Relaxed structures: P3m1 CuScS2(11-20) on I-42d AgAlS2(103)

3 cells of CuScS2(11-20) on 2 of AgAlS2(103), with [0001] along [010]; the film is strained by +3.2% and −4.6% in the plane and +0.7% along its normal. The learned potential PET-MAD placed the film on the substrate, for up to three pairs of terminations. DFT then relaxed up to 6 Å on each side of the interface, with the rest of the substrate held and the rest of the film rigid, and the same atoms of each slab alone.

The interface (28 Ag, 28 Al, 36 Cu, 128 S and 36 Sc atoms), relaxed in r2SCAN+rVV10:
256
Lattice="5.7075 0 0 0 19.9703 0 0 0 56" pbc="T T F"
S 4.802 2.628 6.833
S 1.948 12.613 6.833
S 1.417 8.482 7.263
S 4.27 18.467 7.263
Ag 3.002 3.987 7.498
Ag 0.149 13.972 7.498
Ag 3.39 0.79 7.807
Ag 0.536 10.775 7.807
S 1.149 4.982 8.619
Al 0.466 7.095 8.551
S 4.003 14.967 8.619
Al 3.32 17.081 8.551
Al 5.658 3.003 8.809
Al 2.804 12.988 8.809
S 1.4 1.317 9.362
Ag 2.614 9.203 9.364
S 4.254 11.303 9.362
Ag 5.467 19.189 9.364
S 4.513 7.44 9.995
S 1.659 17.425 9.995
Ag 2.955 5.45 10.413
Ag 0.101 15.435 10.413
S 4.313 3.328 10.63
S 1.46 13.314 10.63
Al 2.821 1.688 11.075
Al 5.675 11.673 11.075
S 1.21 9.811 11.457
S 4.064 19.797 11.457
Al 0 7.956 11.849
Al 2.854 17.941 11.849
S 1.427 6.265 12.33
S 4.281 16.25 12.33
Ag 0 4.165 12.568
Ag 2.854 14.15 12.568
S 1.679 2.28 12.935
S 4.532 12.265 12.935
Ag 0 0.396 13.302
Ag 2.854 10.381 13.302
S 4.281 8.281 13.54
S 1.427 18.266 13.54
Al 2.854 6.612 14.036
Al 0 16.597 14.036
S 4.029 4.727 14.403
S 1.175 14.712 14.403
Al 2.854 2.843 14.771
Al 0 12.828 14.771
S 4.281 1.174 15.267
S 1.427 11.159 15.267
Ag 0 9.059 15.505
Ag 2.854 19.044 15.505
S 1.679 7.174 15.872
S 4.532 17.159 15.872
Ag 0 5.289 16.239
Ag 2.854 15.275 16.239
S 1.427 3.189 16.477
S 4.281 13.174 16.477
Al 0 1.52 16.974
Al 2.854 11.505 16.974
S 4.029 9.621 17.341
S 1.175 19.606 17.341
Al 2.854 7.736 17.708
Al 0 17.721 17.708
S 4.281 6.067 18.204
S 1.427 16.052 18.204
Ag 2.854 3.967 18.442
Ag 0 13.952 18.442
S 4.532 2.083 18.809
S 1.679 12.068 18.809
Ag 2.854 0.198 19.177
Ag 0 10.183 19.177
S 1.427 8.083 19.414
S 4.281 18.068 19.414
Al 0 6.414 19.911
Al 2.854 16.399 19.911
S 1.175 4.529 20.278
S 4.029 14.514 20.278
Al 0 2.645 20.645
Al 2.854 12.63 20.645
S 1.427 0.976 21.142
S 4.281 10.961 21.142
Ag 5.641 18.947 21.331
Ag 2.834 8.855 21.48
S 1.583 17.022 21.655
S 4.458 6.908 21.755
Ag 0.027 15.061 22.133
Ag 2.746 5.031 22.254
S 4.315 2.996 22.386
S 1.432 12.959 22.391
Al 2.967 1.245 22.818
Al 5.682 11.291 22.859
S 1.029 9.343 23.215
S 4.189 19.361 23.314
Al 2.788 17.653 23.451
Al 5.535 7.451 23.666
S 3.94 15.737 23.834
S 1.343 5.889 24.191
Ag 0.149 3.58 24.381
S 1.722 1.466 24.596
S 4.425 11.863 24.628
Ag 2.614 13.669 24.64
Ag 3.094 9.598 24.696
Al 0.155 16.05 24.776
S 1.396 17.783 25.206
S 4.317 7.634 25.572
Ag 5.297 19.633 25.845
Al 2.529 6.332 26.118
S 0.692 14.466 26.163
Al 2.836 2.051 26.431
S 4.984 2.098 26.44
Al 0.052 12.243 26.395
S 1.751 10.826 26.531
S 2.095 4.152 26.797
S 1.929 7.418 28.145
S 5.14 18.221 28.076
S 2.044 0.832 28.254
Cu 2.669 11.854 28.339
S 4.999 5.29 28.371
S 4.908 11.797 28.41
Sc 0.393 3.15 28.481
Sc 0.662 9.656 28.485
Sc 0.8 16.078 28.492
Cu 2.831 5.271 28.675
S 2.239 14.056 28.663
Cu 3.154 18.904 28.761
Sc 0.535 19.547 30.036
Cu 2.795 8.425 30.071
Cu 2.74 1.856 30.181
Sc 0.503 6.267 30.227
S 4.997 8.509 30.216
S 5.086 15.159 30.237
S 2.143 17.425 30.179
S 4.976 1.769 30.258
S 2.093 10.662 30.251
Sc 0.656 12.974 30.263
S 2.017 4.054 30.351
Cu 2.88 15.269 30.437
S 5.032 18.474 32.038
S 2.033 0.72 32.08
Sc 0.541 2.943 32.123
S 4.98 5.159 32.142
S 2.064 7.418 32.068
Sc 0.559 9.599 32.127
Cu 2.796 11.825 32.121
S 5.017 11.816 32.099
Cu 2.802 18.537 32.141
Cu 2.76 5.249 32.167
S 2.089 14.014 32.178
Sc 0.59 16.296 32.155
S 4.996 1.83 33.981
Cu 2.776 1.853 33.982
S 2.063 4.05 33.983
Sc 0.558 6.284 33.983
Cu 2.776 8.509 33.982
S 4.996 8.486 33.981
S 2.063 10.707 33.983
Sc 0.558 12.94 33.983
S 4.996 15.143 33.981
Cu 2.776 15.166 33.982
S 2.063 17.363 33.983
Sc 0.558 19.597 33.983
S 2.063 0.721 35.858
Sc 0.558 2.955 35.858
Cu 2.776 5.181 35.857
S 4.996 5.158 35.857
S 2.063 7.378 35.858
Sc 0.558 9.612 35.858
Cu 2.776 11.838 35.857
S 4.996 11.815 35.857
S 2.063 14.035 35.858
Sc 0.558 16.269 35.858
Cu 2.776 18.494 35.857
S 4.996 18.472 35.857
S 4.996 1.83 37.732
Cu 2.776 1.853 37.733
S 2.063 4.05 37.734
Sc 0.558 6.284 37.734
Cu 2.776 8.509 37.733
S 4.996 8.486 37.732
S 2.063 10.707 37.734
Sc 0.558 12.94 37.734
S 4.996 15.143 37.732
Cu 2.776 15.166 37.733
S 2.063 17.363 37.734
Sc 0.558 19.597 37.734
S 2.063 0.721 39.609
Sc 0.558 2.955 39.609
Cu 2.776 5.181 39.609
S 4.996 5.158 39.608
S 2.063 7.378 39.609
Sc 0.558 9.612 39.609
Cu 2.776 11.838 39.609
S 4.996 11.815 39.608
S 2.063 14.035 39.609
Sc 0.558 16.269 39.609
Cu 2.776 18.494 39.609
S 4.996 18.472 39.608
S 4.996 1.83 41.483
Cu 2.776 1.853 41.484
S 2.063 4.05 41.485
Sc 0.558 6.284 41.485
Cu 2.776 8.509 41.484
S 4.996 8.486 41.483
S 2.063 10.707 41.485
Sc 0.558 12.94 41.485
S 4.996 15.143 41.483
Cu 2.776 15.166 41.484
S 2.063 17.363 41.485
Sc 0.558 19.597 41.485
S 2.063 0.721 43.361
Sc 0.558 2.955 43.361
Cu 2.776 5.181 43.36
S 4.996 5.158 43.359
S 2.063 7.378 43.361
Sc 0.558 9.612 43.361
Cu 2.776 11.838 43.36
S 4.996 11.815 43.359
S 2.063 14.035 43.361
Sc 0.558 16.269 43.361
Cu 2.776 18.494 43.36
S 4.996 18.472 43.359
Cu 2.805 1.881 45.212
S 2.029 4.049 45.215
Sc 0.571 6.279 45.168
Cu 2.805 8.538 45.212
S 2.029 10.705 45.215
Sc 0.571 12.935 45.168
Cu 2.805 15.195 45.212
S 2.029 17.362 45.215
Sc 0.571 19.592 45.168
S 5.027 1.826 45.257
S 5.027 8.483 45.257
S 5.027 15.139 45.257
S 4.962 5.087 47.006
S 4.962 11.743 47.006
S 4.962 18.4 47.006
S 2.107 0.74 47.115
Cu 2.748 5.12 47.127
S 2.107 7.396 47.115
Cu 2.748 11.777 47.127
S 2.107 14.053 47.115
Cu 2.748 18.434 47.127
Sc 0.509 2.872 47.307
Sc 0.509 9.528 47.307
Sc 0.509 16.185 47.307
Cu 3.101 2.291 48.495
Cu 3.101 8.948 48.495
Cu 3.101 15.604 48.495
Sc 0.575 6.216 48.668
Sc 0.575 12.873 48.668
Sc 0.575 19.53 48.668
S 1.948 4.149 49.031
S 1.948 10.806 49.031
S 1.948 17.462 49.031
S 5.079 1.62 49.177
S 5.079 8.277 49.177
S 5.079 14.933 49.177

The strained slab of P3m1 CuScS2(11-20) alone (36 Cu, 72 S and 36 Sc atoms), relaxed in r2SCAN+rVV10:
144
Lattice="5.7075 0 0 0 19.9703 0 0 0 34.56" pbc="T T F"
S 5.08 4.963 6.787
S 5.081 11.62 6.788
S 5.08 18.276 6.788
S 1.951 0.824 6.93
S 1.951 7.48 6.93
S 1.952 14.137 6.931
Sc 0.582 2.897 7.286
Sc 0.583 9.554 7.286
Sc 0.583 16.21 7.286
Cu 3.089 5.631 7.448
Cu 3.089 12.288 7.448
Cu 3.089 18.945 7.448
Sc 0.515 6.214 8.666
Sc 0.516 12.87 8.667
Sc 0.515 19.526 8.666
Cu 2.749 1.815 8.82
S 2.109 4.074 8.838
Cu 2.749 8.47 8.82
S 2.109 10.73 8.838
Cu 2.749 15.129 8.82
S 2.109 17.388 8.838
S 4.961 1.78 8.947
S 4.961 8.437 8.947
S 4.961 15.093 8.947
S 2.038 0.728 10.734
Cu 2.789 5.218 10.748
S 5.016 5.157 10.7
S 2.038 7.385 10.734
S 5.016 11.814 10.7
Cu 2.789 11.875 10.748
S 2.038 14.041 10.734
Cu 2.789 18.532 10.748
S 5.016 18.471 10.7
Sc 0.581 2.96 10.79
Sc 0.581 9.617 10.79
Sc 0.581 16.274 10.79
S 4.994 1.837 12.594
Cu 2.775 1.86 12.595
S 2.061 4.057 12.596
Sc 0.556 6.291 12.596
Cu 2.775 8.517 12.595
S 4.994 8.494 12.594
S 2.061 10.714 12.596
Sc 0.556 12.948 12.596
Cu 2.775 15.173 12.595
S 4.994 15.15 12.594
S 2.061 17.37 12.596
Sc 0.556 19.604 12.596
S 2.061 0.729 14.471
Sc 0.556 2.962 14.471
Cu 2.775 5.188 14.47
S 4.994 5.165 14.47
S 2.061 7.385 14.471
Sc 0.556 9.619 14.471
Cu 2.775 11.845 14.47
S 4.994 11.822 14.47
S 2.061 14.042 14.471
Sc 0.556 16.276 14.471
Cu 2.775 18.502 14.47
S 4.994 18.479 14.47
S 4.994 1.837 16.345
Cu 2.775 1.86 16.346
S 2.061 4.057 16.347
Sc 0.556 6.291 16.347
Cu 2.775 8.517 16.346
S 4.994 8.494 16.345
S 2.061 10.714 16.347
Sc 0.556 12.948 16.347
Cu 2.775 15.173 16.346
S 4.994 15.15 16.345
S 2.061 17.37 16.347
Sc 0.556 19.604 16.347
S 2.061 0.729 18.222
Sc 0.556 2.962 18.222
Cu 2.775 5.188 18.221
S 4.994 5.165 18.221
S 2.061 7.385 18.222
Sc 0.556 9.619 18.222
Cu 2.775 11.845 18.221
S 4.994 11.822 18.221
S 2.061 14.042 18.222
Sc 0.556 16.276 18.222
Cu 2.775 18.502 18.221
S 4.994 18.479 18.221
S 4.994 1.837 20.096
Cu 2.775 1.86 20.097
S 2.061 4.057 20.098
Sc 0.556 6.291 20.098
Cu 2.775 8.517 20.097
S 4.994 8.494 20.096
S 2.061 10.714 20.098
Sc 0.556 12.948 20.098
Cu 2.775 15.173 20.097
S 4.994 15.15 20.096
S 2.061 17.37 20.098
Sc 0.556 19.604 20.098
S 2.061 0.729 21.973
Sc 0.556 2.962 21.973
Cu 2.775 5.188 21.972
S 4.994 5.165 21.972
S 2.061 7.385 21.973
Sc 0.556 9.619 21.973
Cu 2.775 11.845 21.972
S 4.994 11.822 21.972
S 2.061 14.042 21.973
Sc 0.556 16.276 21.973
Cu 2.775 18.502 21.972
S 4.994 18.479 21.972
Cu 2.804 1.888 23.825
S 2.027 4.056 23.827
Sc 0.57 6.286 23.781
Cu 2.804 8.545 23.825
S 2.027 10.712 23.827
Sc 0.57 12.943 23.781
Cu 2.804 15.202 23.825
S 2.027 17.369 23.827
Sc 0.57 19.599 23.781
S 5.025 1.833 23.87
S 5.025 8.49 23.87
S 5.025 15.147 23.87
S 4.96 5.094 25.619
S 4.96 11.751 25.619
S 4.96 18.407 25.619
S 2.105 0.747 25.728
Cu 2.746 5.128 25.74
S 2.105 7.404 25.728
Cu 2.746 11.784 25.74
S 2.105 14.06 25.728
Cu 2.746 18.441 25.74
Sc 0.508 2.879 25.92
Sc 0.508 9.536 25.92
Sc 0.508 16.192 25.92
Cu 3.099 2.298 27.108
Cu 3.099 8.955 27.108
Cu 3.099 15.611 27.108
Sc 0.574 6.224 27.281
Sc 0.574 12.88 27.281
Sc 0.574 19.537 27.281
S 1.946 4.156 27.644
S 1.946 10.813 27.644
S 1.946 17.47 27.644
S 5.077 1.627 27.789
S 5.077 8.284 27.789
S 5.077 14.941 27.789

The interface (28 Ag, 28 Al, 36 Cu, 128 S and 36 Sc atoms), relaxed in r2SCAN+rVV10:
256
Lattice="5.7075 0 0 0 19.9703 0 0 0 56" pbc="T T F"
S 1.427 3.585 6.636
S 4.281 13.57 6.636
S 1.149 0.005 7.641
S 4.002 9.991 7.641
Al 0.502 2.16 7.849
Al 3.356 12.145 7.849
Ag 2.536 4.278 8.685
Ag 5.39 14.263 8.685
S 4.2 6.455 8.776
S 1.346 16.441 8.776
Al 3.166 8.375 8.868
Al 0.312 18.36 8.868
S 4.541 2.518 9.323
S 1.688 12.503 9.323
Ag 2.708 0.746 9.53
Ag 5.562 10.731 9.53
S 1.262 8.58 9.962
S 4.116 18.565 9.962
Al 5.674 6.737 10.424
Al 2.821 16.722 10.424
S 1.216 4.922 10.824
S 4.07 14.907 10.824
Al 5.685 3.061 11.168
Al 2.831 13.046 11.168
S 1.419 1.375 11.66
S 4.273 11.361 11.66
Ag 2.852 9.237 11.851
Ag 5.705 19.222 11.851
S 4.525 7.368 12.286
S 1.671 17.353 12.286
Ag 2.854 5.487 12.651
Ag 0 15.473 12.651
S 4.281 3.387 12.889
S 1.427 13.372 12.889
Al 2.854 1.718 13.385
Al 0 11.703 13.385
S 1.175 9.819 13.753
S 4.029 19.804 13.753
Al 0 7.934 14.12
Al 2.854 17.919 14.12
S 1.427 6.265 14.616
S 4.281 16.25 14.616
Ag 0 4.165 14.854
Ag 2.854 14.15 14.854
S 1.679 2.28 15.221
S 4.532 12.265 15.221
Ag 0 0.396 15.588
Ag 2.854 10.381 15.588
S 4.281 8.281 15.826
S 1.427 18.266 15.826
Al 2.854 6.612 16.323
Al 0 16.597 16.323
S 4.029 4.727 16.69
S 1.175 14.712 16.69
Al 2.854 2.843 17.057
Al 0 12.828 17.057
S 4.281 1.174 17.554
S 1.427 11.159 17.554
Ag 0 9.059 17.791
Ag 2.854 19.044 17.791
S 1.679 7.174 18.159
S 4.532 17.159 18.159
Ag 0 5.289 18.526
Ag 2.854 15.275 18.526
S 1.427 3.189 18.764
S 4.281 13.174 18.764
Al 0 1.52 19.26
Al 2.854 11.505 19.26
S 4.029 9.621 19.627
S 1.175 19.606 19.627
Al 2.854 7.736 19.994
Al 0 17.721 19.994
S 4.281 6.067 20.491
S 1.427 16.052 20.491
Ag 2.854 3.967 20.729
Ag 0 13.952 20.729
S 4.532 2.083 21.096
S 1.679 12.068 21.096
Ag 2.854 0.198 21.463
Ag 0 10.183 21.463
S 1.427 8.083 21.701
S 4.281 18.068 21.701
Al 5.688 6.422 22.249
Al 2.836 16.432 22.2
S 3.978 14.517 22.488
S 1.155 4.517 22.583
Al 2.848 12.63 22.911
Al 5.669 2.64 22.962
S 1.419 0.969 23.358
S 4.309 10.995 23.353
Ag 3.04 8.808 23.587
Ag 5.636 18.901 23.739
S 1.606 16.984 23.992
Ag 0.116 14.898 24.133
S 4.519 6.869 24.155
Ag 2.773 4.926 24.51
S 1.535 12.948 24.72
S 4.301 2.911 24.771
Al 2.781 1.239 25.137
Al 0.025 11.295 25.063
S 1.151 9.377 25.248
S 3.895 19.302 25.582
Al 0.057 7.549 25.947
Al 2.821 17.29 25.862
Ag 3.524 13.961 25.968
S 4.637 16.131 26.025
Ag 0.412 3.685 26.408
S 1.569 6.03 26.419
S 1.512 1.292 26.917
Ag 2.963 9.646 26.913
S 4.537 11.739 26.865
Ag 0.252 19.138 26.921
S 1.834 17.373 27.942
S 4.606 7.951 27.956
Cu 5.315 16.781 28.201
Sc 2.941 19.759 28.403
Sc 2.872 6.06 28.64
Cu 5.146 10.182 28.617
S 4.48 1.649 28.67
S 1.816 3.895 28.749
S 1.625 10.633 28.823
Sc 3.147 12.612 28.829
S 4.505 14.72 28.785
Cu 5.438 3.528 29.198
Cu 5.204 7.309 30.159
S 4.503 18.174 30.201
Cu 5.195 0.385 30.4
S 4.488 5.085 30.43
S 1.719 7.253 30.42
Sc 3.118 15.986 30.379
S 1.718 0.472 30.455
Sc 3.006 2.662 30.485
S 4.556 11.465 30.515
S 1.748 13.845 30.497
Sc 2.898 9.483 30.555
Cu 5.254 13.644 30.604
S 4.515 8.229 32.235
Cu 5.235 17.212 32.188
S 4.535 1.597 32.324
Cu 5.209 3.817 32.251
Sc 3 6.018 32.326
S 4.536 14.964 32.346
S 1.761 17.134 32.256
Sc 3.039 19.314 32.276
S 1.727 3.856 32.365
Cu 5.222 10.366 32.416
S 1.72 10.554 32.417
Sc 3.042 12.744 32.359
S 1.756 0.507 34.177
Cu 5.244 0.484 34.177
Sc 3.026 2.71 34.178
S 4.531 4.944 34.178
Cu 5.244 7.141 34.177
S 1.756 7.164 34.177
Sc 3.026 9.367 34.178
S 4.531 11.601 34.178
S 1.756 13.821 34.177
Cu 5.244 13.798 34.177
Sc 3.026 16.023 34.178
S 4.531 18.257 34.178
S 4.531 1.615 36.054
S 1.756 3.835 36.052
Cu 5.244 3.813 36.053
Sc 3.026 6.038 36.054
S 4.531 8.272 36.054
S 1.756 10.492 36.052
Cu 5.244 10.469 36.053
Sc 3.026 12.695 36.054
S 4.531 14.929 36.054
S 1.756 17.149 36.052
Cu 5.244 17.126 36.053
Sc 3.026 19.352 36.054
S 1.756 0.507 37.928
Cu 5.244 0.484 37.928
Sc 3.026 2.71 37.929
S 4.531 4.944 37.929
Cu 5.244 7.141 37.928
S 1.756 7.164 37.928
Sc 3.026 9.367 37.929
S 4.531 11.601 37.929
S 1.756 13.821 37.928
Cu 5.244 13.798 37.928
Sc 3.026 16.023 37.929
S 4.531 18.257 37.929
S 4.531 1.615 39.805
S 1.756 3.835 39.803
Cu 5.244 3.813 39.804
Sc 3.026 6.038 39.805
S 4.531 8.272 39.805
S 1.756 10.492 39.803
Cu 5.244 10.469 39.804
Sc 3.026 12.695 39.805
S 4.531 14.929 39.805
S 1.756 17.149 39.803
Cu 5.244 17.126 39.804
Sc 3.026 19.352 39.805
S 1.756 0.507 41.679
Cu 5.244 0.484 41.679
Sc 3.026 2.71 41.68
S 4.531 4.944 41.68
Cu 5.244 7.141 41.679
S 1.756 7.164 41.679
Sc 3.026 9.367 41.68
S 4.531 11.601 41.68
S 1.756 13.821 41.679
Cu 5.244 13.798 41.679
Sc 3.026 16.023 41.68
S 4.531 18.257 41.68
S 4.531 1.615 43.556
S 1.756 3.835 43.554
Cu 5.244 3.813 43.555
Sc 3.026 6.038 43.556
S 4.531 8.272 43.556
S 1.756 10.492 43.554
Cu 5.244 10.469 43.555
Sc 3.026 12.695 43.556
S 4.531 14.929 43.556
S 1.756 17.149 43.554
Cu 5.244 17.126 43.555
Sc 3.026 19.352 43.556
Cu 5.273 0.456 45.407
Sc 3.039 2.715 45.363
S 4.496 4.945 45.41
Cu 5.273 7.113 45.407
Sc 3.039 9.372 45.363
S 4.496 11.602 45.41
Cu 5.273 13.769 45.407
Sc 3.039 16.029 45.363
S 4.496 18.259 45.41
S 1.787 0.511 45.453
S 1.787 7.168 45.453
S 1.787 13.825 45.453
S 1.722 3.907 47.201
S 1.722 10.564 47.201
S 1.722 17.221 47.201
S 4.574 1.597 47.31
Cu 5.216 3.873 47.322
S 4.574 8.254 47.31
Cu 5.216 10.53 47.322
S 4.574 14.911 47.31
Cu 5.216 17.187 47.322
Sc 2.977 6.122 47.502
Sc 2.977 12.779 47.502
Sc 2.977 19.436 47.502
Cu 5.569 0.046 48.691
Cu 5.569 6.703 48.691
Cu 5.569 13.36 48.691
Sc 3.043 2.777 48.863
Sc 3.043 9.434 48.863
Sc 3.043 16.091 48.863
S 4.416 4.845 49.226
S 4.416 11.501 49.226
S 4.416 18.158 49.226
S 1.839 0.717 49.372
S 1.839 7.374 49.372
S 1.839 14.031 49.372
